Relaxed structures: P63mc InN(11-20) on Fd-3m Ge(110)

2 cells of InN(11-20) on 3 of Ge(110), with [0001] along [001]; the film is strained by −1.1% and −2.1% in the plane and +1.7% along its normal. The learned potential PET-MAD placed the film on the substrate, for up to three pairs of terminations. DFT then relaxed up to 6 Å on each side of the interface, with the rest of the substrate held and the rest of the film rigid, and the same atoms of each slab alone.

The interface (66 Ge, 6 H, 52 In and 52 N atoms), relaxed in r2SCAN+rVV10:
176
Lattice="0 5.658 0 -12.0024 0 0 0 0 60.48" pbc="T T F"
H -11.991 1.942 7.839
H -7.991 1.942 7.839
H -3.99 1.942 7.839
H -10.001 5.136 7.835
H -6 5.136 7.835
H -1.999 5.136 7.835
Ge -11.999 2.852 9.081
Ge -7.998 2.852 9.081
Ge -3.997 2.852 9.081
Ge -9.998 4.229 9.08
Ge -5.997 4.229 9.08
Ge -1.997 4.229 9.08
Ge -9.998 0.001 11.052
Ge -5.998 0.001 11.052
Ge -1.997 0.001 11.052
Ge -11.998 1.418 11.052
Ge -7.998 1.418 11.052
Ge -3.997 1.418 11.052
Ge -12.001 2.829 13.054
Ge -8 2.829 13.054
Ge -3.999 2.829 13.054
Ge -9.999 4.246 13.054
Ge -5.999 4.246 13.054
Ge -1.998 4.246 13.054
Ge -10.002 0 15.055
Ge -6.001 0 15.055
Ge -2 0 15.055
Ge -8.002 1.415 15.055
Ge -4.001 1.415 15.055
Ge 0 1.415 15.055
Ge -8.002 2.829 17.055
Ge -4.001 2.829 17.055
Ge 0 2.829 17.055
Ge -10.002 4.244 17.055
Ge -6.001 4.244 17.055
Ge -2 4.244 17.055
Ge -10.002 0 19.056
Ge -6.001 0 19.056
Ge -2 0 19.056
Ge -8.002 1.415 19.056
Ge -4.001 1.415 19.056
Ge 0 1.415 19.056
Ge -8.002 2.829 21.056
Ge -4.001 2.829 21.056
Ge 0 2.829 21.056
Ge -10.002 4.244 21.056
Ge -6.001 4.244 21.056
Ge -2 4.244 21.056
Ge -10.002 0 23.057
Ge -6.001 0 23.057
Ge -2 0 23.057
Ge -8.002 1.415 23.057
Ge -4.001 1.415 23.057
Ge 0 1.415 23.057
Ge -7.971 2.916 24.949
Ge -10.035 4.179 24.971
Ge -3.975 2.817 25.121
Ge -0.053 2.8 25.096
Ge -5.947 4.282 25.085
Ge -2.016 4.29 25.139
Ge -8.036 1.473 26.845
Ge -9.959 0.001 26.851
Ge -6.03 0.139 27.04
Ge -0.003 1.281 27.056
Ge -3.975 1.462 27.222
Ge -2.027 5.57 27.295
Ge -8.135 2.725 28.874
Ge -9.842 4.431 28.895
Ge -11.58 2.707 28.986
Ge -6.366 4.364 28.971
Ge -4.136 2.919 29.296
Ge -1.776 4.027 29.344
N -6.81 5.13 30.774
In -6.979 1.623 30.897
In -1.391 1.552 30.933
N -11.314 2.306 30.894
N -1.24 5.04 30.911
N -4.873 2.315 31.017
In -11.113 4.569 31.131
In -4.895 4.5 31.384
In -10.052 1.694 32.618
In -7.98 4.46 32.635
N -7.969 2.3 32.692
N -9.993 5.196 32.797
In -3.994 1.662 32.905
N -1.977 2.28 32.876
In -1.921 4.409 32.889
N -3.905 5.188 33.028
N -10.897 2.321 34.519
N -7.071 5.142 34.49
In -7.079 1.648 34.559
In -0.931 1.641 34.631
N -5.041 2.327 34.624
In -10.907 4.474 34.615
N -0.933 5.149 34.611
In -5.05 4.47 34.708
In -9.985 1.663 36.395
In -3.984 1.663 36.395
N -7.947 2.336 36.394
N -1.946 2.336 36.394
In -7.958 4.492 36.395
In -1.956 4.492 36.395
N -9.992 5.165 36.395
N -3.991 5.165 36.395
In -6.984 1.663 38.195
In -0.983 1.663 38.195
N -10.947 2.336 38.195
N -4.946 2.336 38.195
In -10.958 4.492 38.195
In -4.957 4.492 38.195
N -6.992 5.165 38.195
N -0.991 5.165 38.195
In -9.985 1.663 39.996
In -3.984 1.663 39.996
N -7.947 2.336 39.995
N -1.946 2.336 39.995
In -7.958 4.492 39.996
In -1.956 4.492 39.996
N -9.992 5.165 39.996
N -3.991 5.165 39.996
In -6.984 1.663 41.796
In -0.983 1.663 41.796
N -10.947 2.336 41.796
N -4.946 2.336 41.796
In -10.958 4.492 41.796
In -4.957 4.492 41.796
N -6.992 5.165 41.796
N -0.991 5.165 41.796
In -9.985 1.663 43.597
In -3.984 1.663 43.597
N -7.947 2.336 43.596
N -1.946 2.336 43.596
In -7.958 4.492 43.597
In -1.956 4.492 43.597
N -9.992 5.165 43.597
N -3.991 5.165 43.597
In -6.984 1.663 45.397
In -0.983 1.663 45.397
N -10.947 2.336 45.397
N -4.946 2.336 45.397
In -10.958 4.492 45.397
In -4.957 4.492 45.397
N -6.992 5.165 45.397
N -0.991 5.165 45.397
In -9.985 1.663 47.198
In -3.984 1.663 47.198
N -7.947 2.336 47.197
N -1.946 2.336 47.197
In -7.958 4.492 47.198
In -1.956 4.492 47.198
N -9.992 5.165 47.198
N -3.991 5.165 47.198
In -6.973 1.653 48.971
In -0.972 1.653 48.971
N -10.938 2.327 49.006
N -4.936 2.327 49.006
In -10.969 4.481 48.971
In -4.967 4.481 48.971
N -7.004 5.155 49.006
N -1.003 5.155 49.006
In -9.96 1.659 50.83
In -3.959 1.659 50.83
N -7.94 2.336 50.787
N -1.938 2.336 50.787
In -7.982 4.487 50.83
In -1.981 4.487 50.83
N -10.004 5.165 50.787
N -4.002 5.165 50.787
In -6.791 1.516 52.383
In -0.79 1.516 52.383
In -11.152 4.347 52.384
In -5.151 4.347 52.384
N -10.893 2.322 52.636
N -4.891 2.322 52.636
N -7.051 5.15 52.637
N -1.05 5.15 52.637

The strained slab of P63mc InN(11-20) alone (52 In and 52 N atoms), relaxed in r2SCAN+rVV10:
104
Lattice="0 5.658 0 -12.0024 0 0 0 0 35.84" pbc="T T F"
N -10.899 2.351 7.08
N -4.898 2.35 7.08
N -7.046 5.179 7.08
N -1.045 5.179 7.08
In -6.811 1.559 7.306
In -0.809 1.559 7.306
In -11.135 4.388 7.307
In -5.133 4.388 7.306
In -9.967 1.695 8.888
In -3.966 1.695 8.887
N -7.945 2.374 8.926
N -1.944 2.374 8.926
In -7.977 4.524 8.888
In -1.976 4.524 8.888
N -10 5.203 8.927
N -3.999 5.202 8.926
In -6.976 1.691 10.736
In -0.975 1.691 10.736
N -10.939 2.365 10.716
N -4.938 2.365 10.716
In -10.969 4.521 10.736
In -4.967 4.521 10.736
N -7.005 5.194 10.717
N -1.004 5.194 10.717
In -9.987 1.701 12.519
In -3.985 1.701 12.519
N -7.948 2.373 12.519
N -1.947 2.373 12.519
In -7.959 4.529 12.519
In -1.958 4.529 12.519
N -9.994 5.203 12.519
N -3.993 5.203 12.519
In -6.986 1.701 14.319
In -0.985 1.701 14.319
N -10.949 2.373 14.319
N -4.948 2.373 14.319
In -10.96 4.529 14.319
In -4.959 4.529 14.319
N -6.993 5.203 14.319
N -0.992 5.203 14.319
In -9.987 1.701 16.12
In -3.985 1.701 16.12
N -7.948 2.373 16.12
N -1.947 2.373 16.12
In -7.959 4.529 16.12
In -1.958 4.529 16.12
N -9.994 5.203 16.12
N -3.993 5.203 16.12
In -6.986 1.701 17.92
In -0.985 1.701 17.92
N -10.949 2.373 17.92
N -4.948 2.373 17.92
In -10.96 4.529 17.921
In -4.959 4.529 17.921
N -6.993 5.203 17.921
N -0.992 5.203 17.921
In -9.987 1.701 19.721
In -3.985 1.701 19.721
N -7.948 2.373 19.721
N -1.947 2.373 19.721
In -7.959 4.529 19.721
In -1.958 4.529 19.721
N -9.994 5.203 19.721
N -3.993 5.203 19.721
In -6.986 1.701 21.521
In -0.985 1.701 21.521
N -10.949 2.373 21.521
N -4.948 2.373 21.521
In -10.96 4.529 21.521
In -4.959 4.529 21.521
N -6.993 5.203 21.521
N -0.992 5.203 21.521
In -9.987 1.701 23.322
In -3.985 1.701 23.322
N -7.948 2.373 23.322
N -1.947 2.373 23.322
In -7.959 4.529 23.322
In -1.958 4.529 23.322
N -9.994 5.203 23.322
N -3.993 5.203 23.322
In -6.975 1.69 25.095
In -0.974 1.69 25.095
N -10.939 2.364 25.13
N -4.938 2.364 25.13
In -10.97 4.519 25.095
In -4.969 4.519 25.095
N -7.005 5.193 25.13
N -1.004 5.193 25.13
N -7.941 2.374 26.911
N -1.94 2.374 26.911
N -10.005 5.203 26.911
N -4.004 5.203 26.911
In -9.962 1.696 26.955
In -3.961 1.696 26.955
In -7.984 4.525 26.954
In -1.983 4.525 26.954
In -6.793 1.554 28.507
In -0.791 1.554 28.507
In -11.154 4.385 28.508
In -5.153 4.385 28.508
N -10.894 2.36 28.761
N -4.893 2.36 28.761
N -7.053 5.188 28.761
N -1.052 5.188 28.761
